Relaxed crystal structures

Mn2GeS4 (I-4), relaxed in r2SCAN:
{"group": "I-4", "cell": {"a": 5.334, "c": 10.768}, "sites": [["Ge", "2a", 0, 0, 0], ["Mn", "2b", 0, 0, 0.5], ["Mn", "2c", 0, 0.5, 0.25], ["S", "8g", 0.2474, 0.2233, 0.1253]]}

KMnS2 (C2/m), relaxed in r2SCAN:
{"group": "C2/m", "cell": {"a": 15.129, "b": 4.035, "c": 9.635, "beta": 137.69}, "sites": [["K", "4i", 0.8471, 0, 0.4451], ["Mn", "4i", 0.1666, 0, 0.9753], ["S", "4i", 0.3986, 0, 0.2243], ["S", "4i", 0.1018, 0, 0.1362]]}

KMnS2 (Pnma), relaxed in r2SCANh:
{"group": "Pnma", "cell": {"a": 7.265, "b": 3.422, "c": 14.944}, "sites": [["K", "4c", 0.0242, 0.25, 0.1467], ["Mn", "4c", 0.0178, 0.25, 0.4057], ["S", "4c", 0.1094, 0.25, 0.6817], ["S", "4c", 0.2912, 0.25, 0.9634]]}

KMnS2 (P-1), relaxed in r2SCANh:
{"group": "P-1", "cell": {"a": 7.52, "b": 8.516, "c": 10.142, "alpha": 101.65, "beta": 89.94, "gamma": 100.41}, "sites": [["K", "2i", 0.026, 0.0552, 0.2589], ["K", "2i", 0.1687, 0.3916, 0.6273], ["K", "2i", 0.1822, 0.3846, 0.0073], ["Mn", "2i", 0.3961, 0.8295, 0.3873], ["Mn", "2i", 0.3971, 0.8331, 0.0542], ["Mn", "2i", 0.4051, 0.8343, 0.7201], ["S", "2i", 0.1891, 0.7304, 0.2024], ["S", "2i", 0.1996, 0.7311, 0.5394], ["S", "2i", 0.2031, 0.7168, 0.8665], ["S", "2i", 0.3784, 0.133, 0.1048], ["S", "2i", 0.3791, 0.1355, 0.4423], ["S", "2i", 0.3805, 0.1448, 0.7753]]}

KMnS2 (P-1), relaxed in r2SCAN:
{"group": "P-1", "cell": {"a": 7.522, "b": 8.495, "c": 10.109, "alpha": 101.56, "beta": 90, "gamma": 100.85}, "sites": [["K", "2i", 0.0262, 0.0543, 0.2584], ["K", "2i", 0.1729, 0.3936, 0.6271], ["K", "2i", 0.1852, 0.3867, 0.0082], ["Mn", "2i", 0.3951, 0.8318, 0.3875], ["Mn", "2i", 0.3968, 0.8361, 0.0547], ["Mn", "2i", 0.4044, 0.8398, 0.7207], ["S", "2i", 0.1881, 0.7313, 0.2023], ["S", "2i", 0.1985, 0.7337, 0.5397], ["S", "2i", 0.2024, 0.7193, 0.8668], ["S", "2i", 0.3789, 0.1322, 0.1046], ["S", "2i", 0.3799, 0.1346, 0.4418], ["S", "2i", 0.3811, 0.1456, 0.7753]]}

KMnS2 (Pnma), relaxed in r2SCAN:
{"group": "Pnma", "cell": {"a": 7.244, "b": 3.415, "c": 14.938}, "sites": [["K", "4c", 0.0229, 0.25, 0.148], ["Mn", "4c", 0.0163, 0.25, 0.4082], ["S", "4c", 0.1085, 0.25, 0.6802], ["S", "4c", 0.2904, 0.25, 0.9644]]}
